Relaxed point defects in HfGaPtLi (F-43m)

Each is one defect in a periodic cell, named by the atoms that it adds and removes. Nearby atoms may have rearranged, and its site needn't be the most stable one. Unless it was free, the lattice is the bulk crystal's, which may come from another functional.

One Pt vacancy (Ga13Hf13Li13Pt12, charge +2), relaxed in r2SCAN+rVV10:
51
Lattice="9.3762 -3.1254 0 0 -9.3762 -3.1254 -3.1254 0 -9.3762" pbc="T T T"
Hf -3.062 -9.271 -12.413
Li 4.566 -10.948 -10.924
Li 1.643 -7.828 -10.933
Pt 4.723 -7.832 -10.928
Hf 6.44 -9.545 -9.54
Ga 3.132 -9.373 -9.375
Hf -0.136 -9.249 -9.44
Ga -0.015 -6.305 -9.429
Hf 3.142 -6.259 -9.381
Ga 6.263 -6.261 -9.387
Hf 0.016 -3.113 -9.355
Ga 3.125 -3.127 -9.382
Li 4.794 -7.917 -7.948
Pt 4.727 -10.924 -7.841
Pt 1.553 -7.823 -7.818
Pt -1.587 -4.692 -7.829
Li 1.572 -4.716 -7.843
Pt 4.697 -4.679 -7.845
Li -1.575 -1.659 -7.79
Pt 1.546 -1.526 -7.775
Li -1.56 -7.822 -7.68
Hf 3.142 -9.369 -6.287
Ga 6.256 -9.387 -6.259
Ga 3.14 -6.268 -6.267
Ga -0.008 -3.143 -6.255
Ga 6.289 -3.117 -6.306
Ga 0.004 -9.38 -6.237
Hf 6.228 -6.263 -6.237
Hf 0.005 -6.232 -6.249
Hf 3.12 -3.134 -6.248
Li 1.565 -7.815 -4.775
Li 1.494 -1.497 -4.793
Li 4.695 -10.955 -4.72
Pt 7.82 -10.943 -4.68
Pt 4.665 -7.784 -4.652
Li 7.822 -7.821 -4.668
Pt 1.59 -4.679 -4.68
Pt 7.824 -4.679 -4.688
Li 4.637 -4.744 -4.64
Ga 3.147 -9.397 -3.146
Hf 6.256 -9.373 -3.122
Ga 0.044 -6.281 -3.114
Ga 6.265 -6.25 -3.109
Hf 0.008 -3.096 -3.134
Ga 3.137 -3.114 -3.145
Hf 6.25 -3.142 -3.108
Hf 3.023 -6.296 -3.012
Pt 4.676 -4.684 -1.565
Li 1.571 -4.556 -1.558
Li 7.867 -4.651 -1.508
Pt 1.571 -1.525 -1.54

One Pt vacancy (Ga13Hf13Li13Pt12, charge -2, atomic moments summing to 1.4 μB), relaxed in r2SCAN+rVV10:
51
Lattice="9.3762 -3.1254 0 0 -9.3762 -3.1254 -3.1254 0 -9.3762" pbc="T T T"
Hf -2.93 -9.187 -12.311
Li 4.574 -10.941 -10.945
Li 1.68 -7.821 -10.94
Pt 4.71 -7.818 -10.942
Hf 6.446 -9.561 -9.554
Hf -0.184 -9.189 -9.563
Ga 3.134 -9.381 -9.38
Ga -0.05 -6.303 -9.428
Ga 6.258 -6.253 -9.377
Hf 3.153 -6.244 -9.385
Hf 0.011 -3.121 -9.379
Ga 3.13 -3.13 -9.382
Li 4.814 -7.934 -7.94
Pt 4.704 -10.928 -7.814
Pt 1.565 -7.813 -7.833
Pt -1.571 -4.687 -7.812
Li 1.566 -4.715 -7.842
Pt 4.689 -4.675 -7.825
Li -1.559 -1.685 -7.809
Pt 1.564 -1.56 -7.81
Li -1.568 -7.837 -7.702
Ga 0.008 -9.383 -6.254
Hf 3.14 -9.378 -6.268
Ga 3.143 -6.274 -6.269
Hf 0.007 -6.242 -6.257
Ga 0.006 -3.135 -6.256
Ga 6.288 -3.09 -6.29
Ga 6.261 -9.383 -6.248
Hf 6.232 -6.246 -6.242
Hf 3.131 -3.129 -6.235
Li 1.574 -7.833 -4.812
Li 1.458 -1.448 -4.819
Li 4.672 -10.936 -4.689
Pt 7.823 -10.947 -4.687
Pt 4.687 -7.804 -4.683
Li 7.835 -7.835 -4.685
Pt 1.569 -4.688 -4.69
Pt 7.824 -4.677 -4.701
Li 4.589 -4.794 -4.592
Hf 6.256 -9.371 -3.14
Ga 3.082 -9.33 -3.077
Ga 0.059 -6.308 -3.076
Ga 6.279 -6.244 -3.108
Hf 0.005 -3.105 -3.139
Ga 3.114 -3.115 -3.138
Hf 6.243 -3.147 -3.126
Hf 2.951 -6.42 -2.952
Pt 4.681 -4.689 -1.571
Li 1.555 -4.583 -1.577
Pt 1.561 -1.547 -1.558
Li 7.942 -4.575 -1.451

One Pt vacancy (Ga13Hf13Li13Pt12, charge -4), loosely relaxed in r2SCAN+rVV10:
51
Lattice="9.3762 -3.1254 0 0 -9.3762 -3.1254 -3.1254 0 -9.3762" pbc="T T T"
Hf -2.895 -9.156 -12.265
Li 4.56 -10.935 -10.959
Li 1.69 -7.808 -10.943
Pt 4.707 -7.807 -10.95
Hf 6.488 -9.607 -9.597
Hf -0.223 -9.142 -9.603
Ga 3.134 -9.38 -9.387
Ga -0.068 -6.317 -9.443
Ga 6.253 -6.251 -9.366
Hf 3.153 -6.245 -9.382
Hf 0.007 -3.12 -9.379
Ga 3.129 -3.137 -9.387
Li 4.843 -7.97 -7.965
Pt 4.692 -10.925 -7.795
Pt 1.577 -7.806 -7.83
Pt -1.564 -4.683 -7.796
Li 1.564 -4.724 -7.838
Pt 4.668 -4.685 -7.813
Li -1.55 -1.693 -7.802
Pt 1.571 -1.576 -7.825
Li -1.566 -7.835 -7.69
Ga 0.007 -9.385 -6.256
Hf 3.133 -9.372 -6.255
Ga 3.144 -6.281 -6.266
Hf 0.01 -6.248 -6.256
Ga 0.012 -3.132 -6.26
Ga 6.304 -3.074 -6.305
Ga 6.265 -9.381 -6.248
Hf 6.229 -6.237 -6.244
Hf 3.143 -3.122 -6.234
Li 1.566 -7.841 -4.816
Li 1.436 -1.414 -4.845
Li 4.674 -10.93 -4.682
Pt 7.802 -10.945 -4.696
Pt 4.697 -7.811 -4.691
Li 7.846 -7.84 -4.688
Pt 1.563 -4.676 -4.705
Pt 7.825 -4.691 -4.697
Li 4.557 -4.822 -4.571
Hf 6.255 -9.368 -3.139
Ga 3.071 -9.308 -3.058
Ga 0.076 -6.326 -3.061
Ga 6.287 -6.242 -3.111
Hf 6.246 -3.151 -3.138
Hf 0.012 -3.113 -3.141
Ga 3.11 -3.112 -3.139
Hf 2.903 -6.458 -2.909
Pt 4.691 -4.675 -1.573
Li 1.544 -4.571 -1.561
Pt 1.561 -1.557 -1.566
Li 7.971 -4.557 -1.435

One Pt vacancy (Ga13Hf13Li13Pt12, charge -3, atomic moments summing to 0.7 μB), relaxed in r2SCAN+rVV10:
51
Lattice="9.3762 -3.1254 0 0 -9.3762 -3.1254 -3.1254 0 -9.3762" pbc="T T T"
Hf -2.907 -9.17 -12.3
Li 4.572 -10.939 -10.95
Li 1.681 -7.818 -10.94
Pt 4.707 -7.811 -10.95
Hf 6.475 -9.588 -9.565
Hf -0.213 -9.162 -9.569
Ga 3.134 -9.383 -9.386
Ga -0.065 -6.315 -9.428
Ga 6.256 -6.255 -9.371
Hf 3.151 -6.246 -9.383
Hf 0.008 -3.122 -9.378
Ga 3.125 -3.133 -9.383
Li 4.828 -7.951 -7.957
Pt 4.699 -10.926 -7.806
Pt 1.574 -7.809 -7.828
Pt -1.568 -4.689 -7.803
Li 1.565 -4.718 -7.842
Pt 4.675 -4.682 -7.815
Li -1.555 -1.687 -7.808
Pt 1.565 -1.567 -7.82
Li -1.57 -7.835 -7.69
Ga 0.007 -9.384 -6.253
Hf 3.137 -9.375 -6.268
Ga 3.147 -6.277 -6.266
Hf 0.011 -6.244 -6.257
Ga 0.009 -3.134 -6.258
Ga 6.3 -3.076 -6.292
Ga 6.26 -9.383 -6.248
Hf 6.233 -6.24 -6.243
Hf 3.137 -3.124 -6.234
Li 1.573 -7.838 -4.819
Li 1.45 -1.437 -4.834
Li 4.667 -10.932 -4.684
Pt 7.815 -10.944 -4.693
Pt 4.694 -7.807 -4.69
Li 7.839 -7.841 -4.688
Pt 1.569 -4.683 -4.696
Pt 7.826 -4.678 -4.699
Li 4.581 -4.803 -4.582
Hf 6.255 -9.37 -3.14
Ga 3.067 -9.318 -3.072
Ga 0.076 -6.319 -3.073
Ga 6.285 -6.245 -3.109
Hf 0.005 -3.107 -3.141
Ga 3.112 -3.114 -3.14
Hf 6.245 -3.149 -3.126
Hf 2.923 -6.441 -2.943
Pt 4.687 -4.679 -1.572
Li 1.551 -4.579 -1.573
Pt 1.561 -1.55 -1.562
Li 7.949 -4.568 -1.436

One interstitial Hf atom (Ga13Hf14Li13Pt13, charge +4), loosely relaxed in r2SCAN+rVV10:
53
Lattice="9.3762 -3.1254 0 0 -9.3762 -3.1254 -3.1254 0 -9.3762" pbc="T T T"
Li 4.577 -10.875 -10.977
Pt 4.607 -7.737 -11.023
Li 1.457 -7.851 -10.861
Pt -1.637 -7.792 -10.884
Ga 3.06 -9.322 -9.402
Hf 6.144 -9.297 -9.385
Ga -0.066 -6.197 -9.383
Hf 3.037 -6.168 -9.366
Ga 6.15 -6.176 -9.447
Hf -0.096 -3.023 -9.367
Ga 3.024 -3.024 -9.385
Hf -0.09 -9.348 -9.334
Li 4.544 -7.831 -7.883
Li -1.657 -7.729 -7.87
Pt -1.623 -4.644 -7.872
Li 1.455 -4.575 -7.878
Li -1.585 -1.436 -7.869
Pt 4.604 -10.876 -7.823
Pt 1.514 -7.786 -7.847
Pt 4.559 -4.568 -7.849
Pt 1.451 -1.461 -7.822
Hf 6.161 -6.197 -6.534
Hf -0.016 -6.235 -6.366
Ga -0.083 -9.317 -6.267
Hf 3.07 -9.309 -6.253
Ga 3.011 -6.202 -6.302
Hf 2.966 -2.994 -6.308
Ga 6.174 -3.006 -6.307
Ga 6.194 -9.269 -6.231
Ga -0.118 -3.075 -6.22
Li 4.559 -10.867 -4.675
Pt 7.791 -10.835 -4.678
Li 1.462 -7.766 -4.722
Pt 4.584 -7.677 -4.709
Hf 4.685 -4.653 -4.67
Pt 1.52 -4.647 -4.689
Pt 7.625 -4.618 -4.681
Li 1.502 -1.456 -4.686
Li 8.319 -8.266 -4.572
Li 7.005 -7.059 -4.53
Hf -0.062 -3.017 -3.155
Hf 9.295 -12.438 -3.143
Ga 3.045 -9.3 -3.144
Hf 6.129 -9.321 -3.149
Ga 3.003 -3.023 -3.101
Ga 0.018 -6.293 -2.991
Hf 2.974 -6.257 -3.038
Hf 6.224 -2.924 -3.043
Ga 6.059 -6.135 -2.806
Li 7.744 -4.589 -1.559
Pt 1.476 -1.474 -1.58
Li 1.487 -4.592 -1.539
Pt 4.56 -4.552 -1.546

One interstitial Hf atom (Ga13Hf14Li13Pt13, charge -2), loosely relaxed in r2SCAN+rVV10:
53
Lattice="9.3762 -3.1254 0 0 -9.3762 -3.1254 -3.1254 0 -9.3762" pbc="T T T"
Li 5.219 -10.443 -11.409
Pt -1.577 -7.768 -10.955
Li 1.387 -7.831 -11.003
Pt 4.738 -7.897 -10.87
Ga 3.066 -3.133 -9.499
Ga 6.199 -6.298 -9.374
Hf -0.071 -9.415 -9.325
Hf 6.207 -9.434 -9.292
Ga 2.983 -9.175 -9.324
Ga -0.042 -6.254 -9.338
Hf 3.021 -6.245 -9.292
Hf -0.04 -3.216 -9.319
Hf 6.123 -3.115 -9.35
Pt 4.675 -4.801 -7.913
Li -1.62 -1.599 -7.881
Pt 1.301 -1.497 -7.877
Li 4.667 -7.879 -7.806
Pt 1.441 -7.82 -7.767
Pt -1.694 -4.691 -7.78
Li -1.55 -7.824 -7.709
Pt 4.669 -10.813 -7.624
Li 1.91 -4.215 -7.332
Hf 3.769 -2.224 -6.986
Hf -0.03 -6.172 -6.289
Ga -0.156 -3.104 -6.265
Ga 6.359 -3.098 -6.275
Ga -0.051 -9.444 -6.248
Hf 3.003 -9.415 -6.22
Ga 6.211 -9.363 -6.175
Ga 3.051 -6.458 -6.217
Hf 6.138 -6.272 -6.242
Hf 3.886 -4.021 -5.413
Li 1.845 -1.981 -5.072
Pt 7.833 -10.89 -4.747
Li 1.418 -7.875 -4.683
Li 7.731 -7.83 -4.699
Pt 1.355 -4.614 -4.694
Li 4.548 -10.893 -4.633
Pt 4.657 -7.89 -4.617
Pt 7.685 -4.73 -4.626
Li 5.207 -5.237 -4.035
Ga 0.081 -6.103 -3.292
Hf 3.056 -6.176 -3.197
Hf 6.207 -9.501 -3.076
Ga 2.997 -9.344 -3.132
Hf -0.039 -3.077 -3.124
Hf 6.153 -3.097 -3.078
Ga 6.373 -6.543 -2.9
Ga 3.041 -3.154 -2.933
Li 7.739 -4.75 -1.551
Pt 4.673 -4.777 -1.531
Li 1.431 -4.742 -1.492
Pt 1.48 -1.567 -1.487

One interstitial Hf atom (Ga13Hf14Li13Pt13, charge -4), loosely relaxed in r2SCAN+rVV10:
53
Lattice="9.3762 -3.1254 0 0 -9.3762 -3.1254 -3.1254 0 -9.3762" pbc="T T T"
Li 1.408 -7.934 -11.017
Pt 4.84 -7.842 -10.866
Pt -1.643 -7.728 -10.929
Li 5.16 -10.468 -10.76
Ga 3.114 -3.239 -9.712
Ga 3.076 -9.227 -9.417
Hf 3.11 -6.275 -9.388
Ga 6.272 -6.226 -9.385
Ga 0.013 -6.247 -9.338
Hf 0.079 -3.127 -9.307
Hf 5.998 -3.062 -9.344
Hf -0.19 -9.274 -9.207
Hf 6.383 -9.261 -9.24
Pt 4.672 -10.714 -7.894
Pt 4.679 -4.857 -7.865
Li -1.633 -1.522 -7.865
Pt 1.544 -7.784 -7.767
Li 4.676 -7.819 -7.83
Pt 1.068 -1.266 -7.752
Li -1.601 -7.744 -7.658
Pt -1.542 -4.6 -7.726
Li 1.795 -4.68 -7.559
Hf 3.193 -2.447 -7.19
Ga 0.005 -9.447 -6.273
Hf 0.015 -6.192 -6.271
Ga 6.246 -3.049 -6.296
Hf 3.09 -9.397 -6.247
Ga 6.187 -9.367 -6.208
Ga 3.141 -6.492 -6.166
Hf 6.18 -6.248 -6.189
Ga -0.049 -3.053 -6.215
Hf 3.815 -3.966 -5.401
Pt 7.875 -10.912 -4.931
Li 1.761 -1.746 -4.888
Li 1.406 -7.915 -4.703
Li 7.749 -7.897 -4.689
Li 4.534 -10.765 -4.555
Pt 4.719 -7.952 -4.583
Pt 1.395 -4.687 -4.617
Pt 7.697 -4.734 -4.597
Li 5.227 -5.281 -4.024
Ga 2.915 -9.284 -3.165
Ga -0.037 -6.26 -3.195
Hf 3.057 -6.272 -3.191
Hf 6.072 -3.034 -3.175
Hf -0.014 -3.088 -3.141
Hf 6.336 -9.715 -2.997
Ga 6.356 -6.681 -2.928
Ga 3.129 -3.081 -2.894
Li 7.714 -4.751 -1.74
Pt 4.632 -4.891 -1.592
Li 1.553 -4.665 -1.578
Pt 1.489 -1.537 -1.505

One interstitial Hf atom (Ga13Hf14Li13Pt13, charge +3, atomic moments summing to 0.9 μB), loosely relaxed in r2SCAN+rVV10:
53
Lattice="9.3762 -3.1254 0 0 -9.3762 -3.1254 -3.1254 0 -9.3762" pbc="T T T"
Li 4.572 -10.882 -10.975
Pt 4.61 -7.739 -11.017
Pt -1.639 -7.79 -10.887
Li 1.461 -7.836 -10.87
Ga 3.062 -9.328 -9.4
Hf 6.14 -9.306 -9.381
Ga -0.066 -6.206 -9.383
Hf 3.042 -6.176 -9.366
Ga 6.157 -6.179 -9.432
Hf -0.111 -3.015 -9.371
Ga 3.023 -3.023 -9.395
Hf -0.079 -9.343 -9.339
Li 4.554 -7.825 -7.865
Li -1.661 -7.734 -7.861
Pt -1.609 -4.672 -7.89
Li 1.445 -4.579 -7.897
Pt 4.545 -4.557 -7.861
Li -1.573 -1.403 -7.877
Pt 4.598 -10.887 -7.816
Pt 1.516 -7.789 -7.847
Pt 1.451 -1.46 -7.83
Hf 6.175 -6.16 -6.535
Hf -0.016 -6.235 -6.368
Ga -0.08 -9.312 -6.257
Ga 2.994 -6.205 -6.311
Hf 2.957 -3.003 -6.311
Ga 6.184 -3.017 -6.295
Hf 3.067 -9.313 -6.247
Ga 6.187 -9.263 -6.227
Ga -0.124 -3.078 -6.23
Li 4.569 -10.881 -4.684
Pt 7.782 -10.829 -4.681
Li 1.466 -7.759 -4.723
Pt 4.57 -7.679 -4.695
Hf 4.675 -4.689 -4.711
Pt 1.502 -4.647 -4.684
Pt 7.683 -4.603 -4.665
Li 1.501 -1.467 -4.684
Li 8.307 -8.259 -4.571
Li 7.002 -7.042 -4.538
Hf 6.128 -9.313 -3.151
Hf 9.29 -12.429 -3.143
Ga 3.046 -9.292 -3.149
Hf -0.054 -3.021 -3.142
Ga 3.007 -3.036 -3.099
Hf 6.228 -2.958 -3.052
Ga 0.011 -6.292 -2.994
Hf 2.967 -6.244 -3.033
Ga 6.065 -6.104 -2.81
Pt 1.473 -1.465 -1.573
Li 1.478 -4.596 -1.529
Pt 4.552 -4.56 -1.523
Li 7.762 -4.6 -1.544

One interstitial Hf atom (Ga13Hf14Li13Pt13, charge +1, atomic moments summing to 0.8 μB), loosely relaxed in r2SCAN+rVV10:
53
Lattice="9.3762 -3.1254 0 0 -9.3762 -3.1254 -3.1254 0 -9.3762" pbc="T T T"
Li 1.414 -7.866 -10.969
Pt -1.589 -7.781 -10.96
Li 4.793 -10.863 -10.918
Pt 4.831 -7.954 -10.79
Hf -0.05 -9.348 -9.373
Ga 3.076 -9.346 -9.383
Ga -0.029 -6.246 -9.405
Hf 3.094 -6.228 -9.369
Ga 6.222 -6.218 -9.379
Hf -0.073 -3.109 -9.407
Ga 3.094 -3.11 -9.446
Hf 6.297 -9.42 -9.274
Pt 1.315 -1.392 -7.984
Li 4.685 -7.831 -7.879
Li 1.443 -4.742 -7.901
Pt 4.634 -4.637 -7.867
Li -1.556 -1.511 -7.895
Pt 4.598 -10.84 -7.803
Li -1.496 -7.819 -7.766
Pt 1.509 -7.772 -7.823
Pt -1.584 -4.656 -7.801
Hf 2.832 -2.864 -6.573
Ga -0.042 -9.368 -6.265
Hf 3.089 -9.299 -6.253
Ga 3.047 -6.291 -6.321
Hf -0.039 -6.2 -6.253
Hf 6.228 -6.204 -6.328
Ga -0.085 -3.088 -6.264
Ga 6.341 -3.059 -6.334
Ga 6.205 -9.348 -6.248
Hf 4.274 -4.211 -4.981
Li 7.737 -7.797 -4.763
Li 4.595 -10.873 -4.667
Pt 7.819 -10.885 -4.704
Li 1.469 -7.795 -4.718
Pt 4.719 -7.762 -4.679
Pt 7.786 -4.668 -4.687
Pt 1.488 -4.619 -4.733
Li 1.521 -1.538 -4.628
Li 5.602 -5.398 -3.807
Hf 9.316 -12.471 -3.159
Ga 3.014 -9.28 -3.222
Hf 3.076 -6.21 -3.16
Hf 6.233 -9.427 -3.133
Ga -0.007 -6.23 -3.148
Hf -0.054 -3.126 -3.14
Hf 6.209 -3.01 -3.119
Ga 2.989 -3.042 -2.975
Ga 6.457 -6.744 -2.756
Pt 4.653 -4.675 -1.55
Li 7.741 -4.663 -1.636
Pt 1.479 -1.518 -1.59
Li 1.468 -4.731 -1.532

One interstitial Hf atom (Ga13Hf14Li13Pt13, charge -1, atomic moments summing to 0.8 μB), loosely relaxed in r2SCAN+rVV10:
53
Lattice="9.3762 -3.1254 0 0 -9.3762 -3.1254 -3.1254 0 -9.3762" pbc="T T T"
Li 5.247 -10.424 -11.427
Pt -1.572 -7.773 -10.96
Li 1.386 -7.831 -10.989
Pt 4.731 -7.904 -10.854
Ga 3.041 -3.165 -9.517
Ga 6.187 -6.293 -9.363
Hf -0.068 -9.418 -9.324
Hf 6.213 -9.443 -9.292
Ga 2.985 -9.183 -9.306
Ga -0.047 -6.254 -9.345
Hf 3.01 -6.236 -9.299
Hf -0.048 -3.212 -9.312
Hf 6.141 -3.131 -9.348
Pt 4.639 -4.78 -7.877
Li -1.61 -1.6 -7.873
Pt 1.314 -1.503 -7.877
Li 4.665 -7.877 -7.81
Pt 1.445 -7.815 -7.773
Pt -1.691 -4.695 -7.78
Li -1.536 -7.82 -7.717
Pt 4.644 -10.825 -7.65
Li 1.911 -4.198 -7.302
Hf 3.793 -2.208 -7.041
Hf 6.151 -6.273 -6.251
Hf -0.037 -6.172 -6.284
Ga -0.156 -3.109 -6.26
Ga 6.366 -3.102 -6.273
Ga -0.053 -9.437 -6.243
Hf 3.002 -9.412 -6.222
Ga 6.203 -9.372 -6.178
Ga 3.038 -6.445 -6.239
Hf 3.903 -4.028 -5.349
Li 1.848 -1.992 -5.097
Pt 7.824 -10.9 -4.716
Li 1.42 -7.871 -4.685
Li 7.723 -7.833 -4.699
Pt 1.376 -4.62 -4.694
Li 4.551 -10.898 -4.635
Pt 4.655 -7.87 -4.634
Pt 7.693 -4.733 -4.624
Li 5.229 -5.274 -4.036
Ga 0.084 -6.086 -3.299
Hf 3.048 -6.197 -3.189
Hf 6.193 -9.483 -3.073
Ga 3.004 -9.347 -3.134
Hf -0.043 -3.084 -3.125
Hf 6.166 -3.088 -3.095
Ga 6.383 -6.552 -2.884
Ga 3.013 -3.118 -2.922
Pt 4.653 -4.758 -1.561
Li 7.74 -4.745 -1.558
Li 1.432 -4.74 -1.488
Pt 1.475 -1.573 -1.487

One interstitial Hf atom (Ga13Hf14Li13Pt13, charge -3, atomic moments summing to 0.8 μB), loosely relaxed in r2SCAN+rVV10:
53
Lattice="9.3762 -3.1254 0 0 -9.3762 -3.1254 -3.1254 0 -9.3762" pbc="T T T"
Li 5.289 -10.444 -11.403
Li 1.38 -7.865 -11.013
Pt -1.545 -7.748 -10.981
Pt 4.735 -7.915 -10.876
Ga 3.063 -3.144 -9.517
Ga 6.194 -6.313 -9.382
Hf 6.213 -9.45 -9.28
Hf -0.088 -9.418 -9.321
Ga 2.981 -9.192 -9.31
Ga -0.044 -6.258 -9.347
Hf 3 -6.271 -9.304
Hf -0.035 -3.217 -9.314
Hf 6.11 -3.135 -9.343
Pt 4.645 -4.834 -7.948
Li -1.636 -1.62 -7.864
Pt 1.3 -1.495 -7.863
Li 4.659 -7.882 -7.811
Pt 1.427 -7.825 -7.766
Pt -1.687 -4.685 -7.775
Li -1.521 -7.814 -7.688
Pt 4.608 -10.764 -7.596
Li 1.934 -4.204 -7.322
Hf 3.793 -2.228 -7.008
Hf -0.013 -6.157 -6.288
Ga -0.157 -3.099 -6.26
Ga 6.351 -3.03 -6.294
Ga -0.055 -9.449 -6.242
Hf 2.981 -9.399 -6.2
Ga 6.206 -9.368 -6.174
Ga 3.06 -6.456 -6.217
Hf 6.107 -6.264 -6.233
Hf 3.943 -3.996 -5.421
Li 1.869 -1.982 -5.081
Pt 7.865 -10.881 -4.751
Li 1.405 -7.876 -4.652
Li 7.719 -7.835 -4.713
Pt 1.389 -4.596 -4.697
Li 4.523 -10.867 -4.619
Pt 4.652 -7.918 -4.594
Pt 7.673 -4.724 -4.625
Li 5.226 -5.222 -4.009
Ga 0.083 -6.081 -3.312
Hf 3.072 -6.173 -3.213
Hf 6.222 -9.526 -3.073
Ga 2.986 -9.357 -3.12
Hf -0.045 -3.076 -3.136
Hf 6.137 -3.054 -3.084
Ga 6.363 -6.577 -2.908
Ga 3.053 -3.141 -2.937
Li 7.701 -4.769 -1.572
Pt 4.668 -4.785 -1.529
Li 1.434 -4.746 -1.503
Pt 1.471 -1.577 -1.48

One interstitial Pt atom (Ga13Hf13Li13Pt14, charge +2), loosely relaxed in r2SCAN+rVV10:
53
Lattice="9.3762 -3.1254 0 0 -9.3762 -3.1254 -3.1254 0 -9.3762" pbc="T T T"
Pt -1.605 -7.837 -10.95
Li 4.674 -10.899 -10.935
Li 1.566 -7.853 -10.892
Pt 4.714 -7.782 -10.94
Hf -0.015 -9.393 -9.368
Ga 3.107 -9.376 -9.39
Hf 6.265 -9.356 -9.431
Ga -0.056 -6.293 -9.445
Hf 3.124 -6.253 -9.394
Ga 6.265 -6.251 -9.424
Ga 3.116 -3.148 -9.375
Hf 6.152 -3.1 -9.37
Hf -0.01 -3.094 -9.278
Pt 4.659 -10.843 -7.856
Li -1.676 -7.895 -7.884
Pt 1.536 -7.814 -7.881
Li 4.709 -7.816 -7.923
Pt -1.56 -4.726 -7.891
Li 1.474 -4.829 -7.838
Pt 4.701 -4.745 -7.836
Li -1.633 -1.484 -7.849
Pt 1.565 -1.493 -7.826
Hf -0.131 -6.364 -6.362
Hf 6.328 -6.358 -6.374
Hf 3.12 -3.172 -6.401
Ga -0.059 -9.396 -6.295
Ga 6.235 -9.403 -6.297
Hf 3.112 -9.213 -6.257
Ga 3.095 -6.252 -6.267
Ga -0.032 -3.098 -6.287
Ga 6.203 -3.111 -6.299
Li 5.072 -5.008 -5.001
Li 7.83 -7.876 -4.762
Pt 1.242 -4.834 -4.834
Pt 7.732 -10.952 -4.694
Li 1.404 -7.821 -4.716
Pt 4.769 -7.817 -4.707
Pt 7.747 -4.694 -4.733
Li 1.71 -1.643 -4.639
Li 4.984 -10.728 -4.468
Pt 3.449 -3.993 -4.008
Hf 3.152 -6.388 -3.183
Hf -0.068 -3.11 -3.162
Hf 6.155 -3.143 -3.152
Ga 3.074 -9.35 -3.137
Hf 6.307 -9.306 -3.083
Ga -0.057 -6.276 -3.143
Ga 6.273 -6.282 -3.109
Ga 3.368 -2.404 -2.466
Li 1.706 -4.619 -1.699
Li 7.791 -4.679 -1.577
Pt 4.674 -4.689 -1.494
Pt 1.392 -1.457 -1.527

One interstitial Pt atom (Ga13Hf13Li13Pt14, charge +4), loosely relaxed in r2SCAN+rVV10:
53
Lattice="9.3762 -3.1254 0 0 -9.3762 -3.1254 -3.1254 0 -9.3762" pbc="T T T"
Hf 6.145 -12.453 -12.486
Li 4.702 -10.862 -10.942
Li 1.575 -7.851 -10.901
Pt -1.603 -7.826 -10.93
Pt 4.716 -7.779 -10.948
Hf -0.015 -9.366 -9.355
Ga 3.116 -9.36 -9.426
Hf 6.249 -9.36 -9.412
Ga -0.044 -6.303 -9.43
Ga 6.27 -6.255 -9.433
Hf 3.127 -6.232 -9.406
Ga 3.09 -3.121 -9.406
Hf -0.021 -3.104 -9.27
Pt 4.622 -10.828 -7.853
Li -1.676 -7.877 -7.872
Li 4.681 -7.829 -7.927
Pt -1.556 -4.74 -7.888
Pt 4.695 -4.75 -7.852
Li -1.62 -1.456 -7.865
Pt 1.556 -7.79 -7.848
Li 1.462 -4.816 -7.837
Pt 1.543 -1.477 -7.831
Hf 3.148 -3.135 -6.47
Hf 6.343 -6.357 -6.411
Ga -0.058 -9.377 -6.282
Ga 6.207 -9.401 -6.286
Hf -0.149 -6.345 -6.337
Ga 3.155 -6.241 -6.264
Ga -0.028 -3.093 -6.291
Ga 6.189 -3.138 -6.278
Hf 3.105 -9.233 -6.234
Li 5.18 -5.142 -4.897
Pt 1.248 -4.847 -4.803
Pt 7.722 -10.964 -4.716
Li 1.413 -7.825 -4.705
Pt 4.761 -7.818 -4.701
Li 7.806 -7.841 -4.744
Pt 7.78 -4.714 -4.722
Li 1.693 -1.603 -4.691
Li 4.889 -10.747 -4.502
Pt 3.562 -4.004 -4.125
Hf 3.161 -6.381 -3.158
Hf -0.026 -3.123 -3.164
Hf 6.145 -3.148 -3.171
Ga 3.069 -9.324 -3.124
Hf 6.291 -9.323 -3.099
Ga -0.058 -6.278 -3.137
Ga 6.305 -6.293 -3.073
Ga 3.234 -2.508 -2.505
Li 1.674 -4.682 -1.634
Li 7.821 -4.66 -1.584
Pt 4.638 -4.69 -1.515
Pt 1.412 -1.426 -1.491

One interstitial Pt atom (Ga13Hf13Li13Pt14, charge -2), loosely relaxed in r2SCAN+rVV10:
53
Lattice="9.3762 -3.1254 0 0 -9.3762 -3.1254 -3.1254 0 -9.3762" pbc="T T T"
Pt -1.608 -7.85 -10.974
Li 1.488 -7.793 -10.956
Li 4.643 -11.028 -10.915
Pt 4.771 -7.737 -10.923
Hf 6.258 -9.375 -9.45
Hf -0.029 -9.404 -9.415
Ga 3.132 -9.385 -9.391
Ga -0.051 -6.303 -9.45
Hf 3.134 -6.285 -9.388
Ga 6.291 -6.211 -9.43
Ga 3.092 -3.217 -9.368
Hf 0.029 -3.089 -9.347
Pt 4.702 -10.893 -7.984
Li -1.718 -7.962 -7.928
Pt 1.523 -7.87 -7.896
Li 4.755 -7.811 -7.913
Pt -1.605 -4.697 -7.898
Li -1.602 -1.524 -7.88
Li 1.463 -4.856 -7.833
Pt 4.68 -4.73 -7.826
Pt 1.588 -1.489 -7.83
Hf -0.195 -6.43 -6.426
Ga -0.07 -9.428 -6.301
Ga 6.21 -9.414 -6.317
Hf 3.159 -9.263 -6.28
Ga 3.081 -6.31 -6.302
Hf 6.283 -6.285 -6.318
Hf 3.035 -3.213 -6.303
Ga 6.207 -3.166 -6.297
Ga -0.025 -3.128 -6.326
Pt 1.232 -4.957 -4.994
Li 4.817 -4.844 -4.866
Li 7.839 -7.875 -4.819
Li 1.423 -7.841 -4.782
Pt 7.738 -10.964 -4.664
Pt 4.77 -7.793 -4.689
Pt 7.771 -4.699 -4.727
Li 1.656 -1.556 -4.667
Li 5.191 -10.556 -4.24
Pt 3.104 -3.71 -3.689
Ga 3.089 -9.357 -3.173
Ga -0.022 -6.306 -3.175
Hf 3.062 -6.302 -3.236
Hf 0.019 -3.171 -3.237
Ga 6.264 -6.241 -3.143
Hf 6.13 -3.136 -3.113
Hf 6.386 -9.223 -3.004
Ga 3.81 -2.168 -2.253
Li 7.812 -4.743 -1.635
Li 1.631 -4.647 -1.614
Pt 1.427 -1.498 -1.608
Pt 4.693 -4.85 -1.512
Hf 9.307 -3.133 -0.026
